Relaxed surfaces of NiGeTeO6 (P312)

Miller indices refer to the conventional cell with roughly a = 5.0 Å, c = 4.5 Å. A slab's termination, or an adsorbate's site, needn't be the most stable one. Unless it was free, the lattice is the bulk crystal's, which may come from another functional.

A (0001) slab (4 Ge, 4 Ni, 24 O and 4 Te atoms), relaxed in r2SCAN:
36
Lattice="4.9675 0 0 0 8.604 0 0 0 23.1319" pbc="T T F"
Ni 4.958 0.007 7.745
O 3.147 0.017 8.262
O 0.95 1.541 8.261
O 3.405 2.615 8.261
O 0.624 4.33 8.276
O 3.449 5.953 8.264
O 0.915 7.048 8.26
Te 4.946 2.903 9.307
Ge 4.95 5.702 9.304
Ge 2.512 1.466 9.375
Te 2.515 7.137 9.375
O 1.759 0.02 10.349
O 4.117 1.486 10.384
O 1.611 2.776 10.361
O 4.2 4.324 10.393
O 1.572 5.804 10.367
O 4.15 7.103 10.389
Ni 2.471 4.302 11.542
Ni 0.012 0 11.59
O 3.251 0.022 12.739
O 3.302 2.801 12.743
O 3.334 5.788 12.748
O 0.912 1.502 12.764
O 0.725 4.322 12.783
O 0.873 7.078 12.771
Ge 2.502 1.4 13.828
Te 4.936 2.835 13.757
Ge 4.939 5.768 13.757
Te 2.506 7.205 13.825
O 1.86 0.028 14.856
O 4.003 1.651 14.868
O 1.569 2.746 14.872
O 4.305 4.319 14.87
O 1.533 5.843 14.871
O 4.047 6.917 14.871
Ni 2.494 4.309 15.387

A (0001) slab with OH added as an adsorbate (4 Ge, 1 H, 4 Ni, 25 O and 4 Te atoms, net moment 1 μB), relaxed in r2SCAN with the first 19 atoms held:
38
Lattice="4.9675 0 0 0 8.604 0 0 0 23.1319" pbc="T T F"
Ni 4.958 0.007 6.495
O 3.147 0.017 7.012
O 0.95 1.541 7.011
O 3.405 2.615 7.011
O 0.624 4.33 7.026
O 3.449 5.953 7.014
O 0.915 7.048 7.01
Ge 2.512 1.466 8.125
Te 4.946 2.903 8.057
Ge 4.95 5.702 8.054
Te 2.515 7.137 8.125
O 1.759 0.02 9.099
O 4.117 1.486 9.134
O 1.611 2.776 9.111
O 4.2 4.324 9.143
O 1.572 5.804 9.117
O 4.15 7.103 9.139
Ni 0.012 0 10.34
Ni 2.471 4.302 10.292
O 3.252 0.018 11.487
O 0.924 1.502 11.51
O 3.319 2.788 11.474
O 0.705 4.326 11.517
O 3.323 5.799 11.482
O 0.861 7.085 11.529
Te 4.945 2.832 12.505
Ge 4.922 5.76 12.492
Ge 2.514 1.414 12.576
Te 2.499 7.211 12.572
O 1.863 0.038 13.605
O 4.026 1.63 13.605
O 1.599 2.791 13.589
O 4.265 4.304 13.595
O 1.521 5.818 13.595
O 4.03 6.896 13.625
Ni 2.512 4.376 14.301
O 2.373 4.065 16.025
H 1.952 3.205 16.179

A (0001) slab with OH added as an adsorbate (4 Ge, 1 H, 4 Ni, 25 O and 4 Te atoms, net moment 1 μB), relaxed in r2SCAN with the first 19 atoms held:
38
Lattice="4.9675 0 0 0 8.604 0 0 0 23.1319" pbc="T T F"
Ni 4.958 0.007 6.495
O 3.147 0.017 7.012
O 0.95 1.541 7.011
O 3.405 2.615 7.011
O 0.624 4.33 7.026
O 3.449 5.953 7.014
O 0.915 7.048 7.01
Ge 2.512 1.466 8.125
Te 4.946 2.903 8.057
Ge 4.95 5.702 8.054
Te 2.515 7.137 8.125
O 1.759 0.02 9.099
O 4.117 1.486 9.134
O 1.611 2.776 9.111
O 4.2 4.324 9.143
O 1.572 5.804 9.117
O 4.15 7.103 9.139
Ni 0.012 0 10.34
Ni 2.471 4.302 10.292
O 3.248 0.021 11.477
O 0.909 1.507 11.518
O 3.303 2.791 11.475
O 0.71 4.321 11.529
O 3.335 5.798 11.478
O 0.875 7.074 11.522
Te 4.923 2.839 12.509
Ge 4.928 5.763 12.497
Ge 2.503 1.401 12.57
Te 2.512 7.204 12.568
O 1.861 0.026 13.597
O 4.009 1.636 13.608
O 1.586 2.769 13.598
O 4.249 4.32 13.6
O 1.553 5.818 13.598
O 4.059 6.926 13.606
Ni 2.443 4.31 14.309
O 2.587 4.269 16.059
H 3.505 4.34 16.357

A (0001) slab (4 Ge, 4 Ni, 24 O and 4 Te atoms), relaxed in HSE06+D4 with the first 19 atoms held:
36
Lattice="4.9675 0 0 0 8.604 0 0 0 23.1319" pbc="T T F"
Ni 4.958 0.007 6.495
O 3.147 0.017 7.012
O 0.95 1.541 7.011
O 3.405 2.615 7.011
O 0.624 4.33 7.026
O 3.449 5.953 7.014
O 0.915 7.048 7.01
Ge 2.512 1.466 8.125
Te 4.946 2.903 8.057
Ge 4.95 5.702 8.054
Te 2.515 7.137 8.125
O 1.759 0.02 9.099
O 4.117 1.486 9.134
O 1.611 2.776 9.111
O 4.2 4.324 9.143
O 1.572 5.804 9.117
O 4.15 7.103 9.139
Ni 0.012 0 10.34
Ni 2.471 4.302 10.292
O 3.248 0.014 11.478
O 0.915 1.509 11.505
O 3.316 2.793 11.479
O 0.719 4.315 11.518
O 3.339 5.798 11.484
O 0.885 7.073 11.511
Te 4.941 2.835 12.483
Ge 4.944 5.767 12.48
Te 2.509 7.202 12.55
Ge 2.506 1.398 12.552
O 1.87 0.022 13.571
O 4.005 1.659 13.584
O 1.567 2.745 13.581
O 4.314 4.313 13.581
O 1.54 5.847 13.58
O 4.043 6.908 13.587
Ni 2.499 4.308 14.098

A (0001) slab with OH added as an adsorbate (4 Ge, 1 H, 4 Ni, 25 O and 4 Te atoms, net moment 1 μB), relaxed in HSE06+D4 with the first 19 atoms held:
38
Lattice="4.9675 0 0 0 8.604 0 0 0 23.1319" pbc="T T F"
Ni 4.958 0.007 6.495
O 3.147 0.017 7.012
O 0.95 1.541 7.011
O 3.405 2.615 7.011
O 0.624 4.33 7.026
O 3.449 5.953 7.014
O 0.915 7.048 7.01
Ge 2.512 1.466 8.125
Te 4.946 2.903 8.057
Ge 4.95 5.702 8.054
Te 2.515 7.137 8.125
O 1.759 0.02 9.099
O 4.117 1.486 9.134
O 1.611 2.776 9.111
O 4.2 4.324 9.143
O 1.572 5.804 9.117
O 4.15 7.103 9.139
Ni 0.012 0 10.34
Ni 2.471 4.302 10.292
O 3.246 0.013 11.479
O 0.921 1.511 11.506
O 3.325 2.781 11.463
O 0.694 4.32 11.508
O 3.328 5.809 11.472
O 0.875 7.076 11.522
Te 4.942 2.835 12.481
Ge 4.926 5.761 12.472
Ge 2.513 1.409 12.551
Te 2.503 7.206 12.551
O 1.87 0.03 13.573
O 4.02 1.646 13.577
O 1.591 2.796 13.551
O 4.26 4.303 13.557
O 1.534 5.813 13.56
O 4.031 6.894 13.591
Ni 2.507 4.36 14.261
O 2.391 4.108 15.979
H 1.972 3.261 16.178
